Relaxed structures: Fm-3m NaF(100) on Fm-3m PbS(100)

8 cells of NaF(100) on 5 of PbS(100), with [010] along [01-3]; the film is strained by +3.4% and +3.4% in the plane and −1.0% along its normal. The learned potential PET-MAD placed the film on the substrate, for up to three pairs of terminations. DFT then relaxed up to 6 Å on each side of the interface, with the rest of the substrate held and the rest of the film rigid, and the same atoms of each slab alone.

The interface (64 F, 64 Na, 40 Pb and 40 S atoms), relaxed in r2SCAN+rVV10:
208
Lattice="4.2033 8.4066 0 -8.4066 4.2033 0 0 0 53.76" pbc="T T F"
Pb -2.097 2.104 7.096
S -8.4 4.211 7.142
S -4.197 4.211 7.142
S 0.006 4.211 7.142
Pb -6.3 6.307 7.096
Pb -2.097 6.307 7.096
Pb 2.106 6.307 7.096
S -4.197 8.414 7.142
S 0.006 8.414 7.142
Pb -2.097 10.511 7.096
S -2.096 2.099 9.873
Pb -4.201 4.201 9.917
Pb 0.003 4.201 9.917
S -6.3 6.302 9.873
S -2.096 6.302 9.873
S 2.107 6.302 9.873
Pb -4.201 8.404 9.917
Pb 0.003 8.404 9.917
S -2.096 10.505 9.873
Pb -4.201 12.607 9.917
S 0 0 13.026
Pb -2.102 2.102 13.026
S -4.203 4.203 13.026
S 0 4.203 13.026
Pb -6.305 6.305 13.026
Pb -2.102 6.305 13.026
Pb 2.102 6.305 13.026
S -4.203 8.407 13.026
S 0 8.407 13.026
Pb -2.102 10.508 13.026
Pb 0 0 15.998
S -2.102 2.102 15.998
Pb -4.203 4.203 15.998
Pb 0 4.203 15.998
S -6.305 6.305 15.998
S -2.102 6.305 15.998
S 2.102 6.305 15.998
Pb -4.203 8.407 15.998
Pb 0 8.407 15.998
S -2.102 10.508 15.998
S 0 0 18.97
Pb -2.102 2.102 18.97
S -4.203 4.203 18.97
S 0 4.203 18.97
Pb -6.305 6.305 18.97
Pb -2.102 6.305 18.97
Pb 2.102 6.305 18.97
S -4.203 8.407 18.97
S 0 8.407 18.97
Pb -2.102 10.508 18.97
Pb 0 0 21.943
S -2.102 2.102 21.943
Pb -4.203 4.203 21.943
Pb 0 4.203 21.943
S -6.305 6.305 21.943
S -2.102 6.305 21.943
S 2.102 6.305 21.943
Pb -4.203 8.407 21.943
Pb 0 8.407 21.943
S -2.102 10.508 21.943
Pb -2.078 2.103 25.011
S -8.398 4.201 25.02
S -4.198 4.21 25.033
S -0.004 4.194 25.01
Pb -6.309 6.311 24.959
Pb -2.117 6.297 25.016
Pb 2.105 6.288 25.01
S -4.213 8.412 25.029
Pb -2.109 10.527 25.018
S 0 8.402 25.064
S -2.082 2.098 27.824
Pb -4.168 4.282 27.848
S -6.306 6.307 27.8
S -2.119 6.294 27.828
S 2.099 6.288 27.83
Pb 0.001 8.382 27.787
S -2.109 10.529 27.822
Pb -0.036 4.111 27.869
Pb -8.317 4.191 27.862
Pb -4.295 8.461 27.855
F -0.033 3.406 30.672
F -7.485 4.351 30.699
F -4.248 5.336 30.739
Na -6.33 6.449 30.695
F -5.207 8.542 30.717
Na -1.211 1.301 30.784
Na -5.387 3.209 30.824
Na -2.142 4.397 30.826
Na 1.098 5.536 30.793
Na -3.082 7.432 30.835
Na -4.25 10.648 30.831
F -3.285 2.303 30.915
F -0.994 6.48 30.926
F 2.066 7.616 30.903
F -2.164 9.533 30.944
Na -0.047 8.598 31.001
Na -0.021 3.344 33.032
Na -7.429 4.382 33.039
F -6.353 6.465 33.005
Na -5.272 8.547 33.045
F -1.085 1.267 33.067
Na -3.212 2.295 33.13
F -5.345 3.325 33.09
F -2.133 4.374 33.085
Na -4.262 5.392 33.051
F 1.059 5.411 33.073
Na -1.061 6.457 33.136
F -3.199 7.472 33.096
Na 2.079 7.547 33.123
Na -2.164 9.601 33.146
F -4.252 10.672 33.088
F -0.036 8.581 33.187
Na -1.086 1.234 35.347
F -0.031 3.325 35.333
F -7.406 4.378 35.336
F -4.253 5.412 35.34
Na 1.028 5.414 35.349
Na -6.348 6.469 35.324
F -5.29 8.562 35.338
F -3.196 2.28 35.371
Na -5.312 3.324 35.355
Na -2.139 4.37 35.354
F -1.083 6.462 35.374
Na -3.2 7.504 35.357
F 2.071 7.528 35.368
Na -0.039 8.575 35.394
F -2.154 9.619 35.378
Na -4.247 10.674 35.355
F -1.092 1.217 37.621
Na -3.193 2.268 37.621
F -5.295 3.319 37.621
Na -0.041 3.319 37.621
Na -7.397 4.369 37.621
F -2.142 4.369 37.621
Na -4.244 5.42 37.621
F 1.01 5.42 37.621
F -6.346 6.471 37.621
Na -1.092 6.471 37.621
F -3.193 7.522 37.621
Na 2.061 7.522 37.621
Na -5.295 8.573 37.621
F -0.041 8.573 37.621
Na -2.143 9.623 37.621
F -4.244 10.674 37.621
Na -1.092 1.217 39.871
F -3.193 2.268 39.871
Na -5.295 3.319 39.871
F -0.041 3.319 39.871
F -7.397 4.369 39.871
Na -2.142 4.369 39.871
F -4.244 5.42 39.871
Na 1.01 5.42 39.871
Na -6.346 6.471 39.871
F -1.092 6.471 39.871
Na -3.193 7.522 39.871
F 2.061 7.522 39.871
F -5.295 8.573 39.871
Na -0.041 8.573 39.871
F -2.143 9.623 39.871
Na -4.244 10.674 39.871
F -1.092 1.217 42.12
Na -3.193 2.268 42.12
F -5.295 3.319 42.12
Na -0.041 3.319 42.12
Na -7.397 4.369 42.12
F -2.142 4.369 42.12
Na -4.244 5.42 42.12
F 1.01 5.42 42.12
F -6.346 6.471 42.12
Na -1.092 6.471 42.12
F -3.193 7.522 42.12
Na 2.061 7.522 42.12
Na -5.295 8.573 42.12
F -0.041 8.573 42.12
Na -2.143 9.623 42.12
F -4.244 10.674 42.12
Na -1.085 1.221 44.389
F -3.188 2.272 44.386
Na -5.288 3.322 44.389
F -0.035 3.323 44.386
F -7.391 4.373 44.386
Na -2.136 4.373 44.389
F -4.239 5.424 44.386
Na 1.017 5.424 44.389
Na -6.339 6.475 44.389
F -1.086 6.475 44.386
Na -3.186 7.526 44.389
F 2.066 7.526 44.386
F -5.29 8.577 44.386
Na -0.034 8.577 44.389
F -2.137 9.627 44.386
Na -4.237 10.678 44.389
Na -3.193 2.267 46.64
Na -0.04 3.317 46.64
Na -7.396 4.368 46.64
Na -4.243 5.419 46.64
Na -1.091 6.47 46.64
Na 2.062 7.521 46.64
Na -5.294 8.572 46.64
Na -2.142 9.623 46.64
F -1.09 1.217 46.672
F -5.294 3.319 46.672
F -2.141 4.37 46.672
F 1.011 5.42 46.672
F -6.345 6.471 46.672
F -3.192 7.522 46.672
F -0.04 8.573 46.672
F -4.243 10.675 46.672

The strained slab of Fm-3m NaF(100) alone (64 F and 64 Na atoms), relaxed in r2SCAN+rVV10:
128
Lattice="4.2033 8.4066 0 -8.4066 4.2033 0 0 0 30.24" pbc="T T F"
Na -1.09 1.212 7.217
F -3.191 2.265 7.186
Na -5.292 3.315 7.216
F -0.038 3.316 7.186
F -7.395 4.367 7.186
Na -2.14 4.366 7.216
F -4.242 5.418 7.186
Na 1.012 5.416 7.218
Na -6.343 6.469 7.22
F -1.089 6.468 7.187
Na -3.191 7.517 7.218
F 2.062 7.519 7.186
F -5.293 8.57 7.187
Na -0.038 8.568 7.218
F -2.141 9.621 7.187
Na -4.243 10.67 7.217
F -1.092 1.215 9.473
Na -3.193 2.264 9.469
F -5.294 3.318 9.472
Na -0.04 3.316 9.47
Na -7.396 4.367 9.469
F -2.14 4.369 9.473
Na -4.244 5.415 9.47
F 1.012 5.419 9.475
F -6.345 6.47 9.474
Na -1.091 6.467 9.471
F -3.193 7.519 9.474
Na 2.061 7.519 9.471
Na -5.294 8.569 9.47
F -0.04 8.571 9.474
Na -2.142 9.621 9.47
F -4.243 10.673 9.473
Na -1.09 1.215 11.739
F -3.192 2.267 11.738
Na -5.292 3.32 11.738
F -0.04 3.317 11.738
F -7.395 4.369 11.738
Na -2.143 4.363 11.738
F -4.244 5.415 11.739
Na 1.014 5.419 11.74
Na -6.347 6.468 11.739
F -1.091 6.469 11.738
Na -3.193 7.518 11.739
F 2.063 7.521 11.739
F -5.293 8.571 11.739
Na -0.044 8.568 11.739
F -2.141 9.623 11.738
Na -4.242 10.672 11.738
F -1.091 1.215 14.003
Na -3.192 2.266 14.003
F -5.294 3.317 14.003
Na -0.04 3.317 14.003
Na -7.396 4.368 14.003
F -2.141 4.368 14.003
Na -4.243 5.418 14.003
F 1.011 5.418 14.003
F -6.345 6.469 14.003
Na -1.091 6.469 14.003
F -3.192 7.52 14.003
Na 2.062 7.52 14.003
Na -5.294 8.571 14.003
F -0.04 8.571 14.003
Na -2.141 9.622 14.003
F -4.243 10.673 14.003
Na -1.091 1.215 16.253
F -3.192 2.266 16.253
Na -5.294 3.317 16.253
F -0.04 3.317 16.253
F -7.396 4.368 16.253
Na -2.141 4.368 16.253
F -4.243 5.418 16.253
Na 1.011 5.418 16.253
Na -6.345 6.469 16.253
F -1.091 6.469 16.253
Na -3.192 7.52 16.253
F 2.062 7.52 16.253
F -5.294 8.571 16.253
Na -0.04 8.571 16.253
F -2.141 9.622 16.253
Na -4.243 10.673 16.253
F -1.091 1.215 18.503
Na -3.192 2.266 18.503
F -5.294 3.317 18.503
Na -0.04 3.317 18.503
Na -7.396 4.368 18.503
F -2.141 4.368 18.503
Na -4.243 5.418 18.503
F 1.011 5.418 18.503
F -6.345 6.469 18.503
Na -1.091 6.469 18.503
F -3.192 7.52 18.503
Na 2.062 7.52 18.503
Na -5.294 8.571 18.503
F -0.04 8.571 18.503
Na -2.141 9.622 18.503
F -4.243 10.673 18.503
Na -1.084 1.219 20.772
F -3.187 2.27 20.769
Na -5.287 3.321 20.772
F -0.034 3.321 20.769
F -7.39 4.372 20.769
Na -2.135 4.372 20.772
F -4.238 5.423 20.769
Na 1.018 5.422 20.772
Na -6.338 6.473 20.772
F -1.085 6.473 20.769
Na -3.186 7.524 20.772
F 2.067 7.524 20.769
F -5.289 8.575 20.769
Na -0.033 8.575 20.772
F -2.136 9.626 20.769
Na -4.236 10.677 20.772
Na -3.192 2.265 23.023
Na -0.039 3.316 23.023
Na -7.395 4.367 23.023
Na -4.242 5.417 23.023
Na -1.09 6.468 23.023
Na 2.062 7.519 23.023
Na -5.293 8.57 23.023
Na -2.141 9.621 23.023
F -1.089 1.215 23.054
F -5.293 3.317 23.054
F -2.14 4.368 23.054
F 1.012 5.419 23.054
F -6.344 6.469 23.054
F -3.191 7.52 23.054
F -0.039 8.571 23.054
F -4.242 10.673 23.054
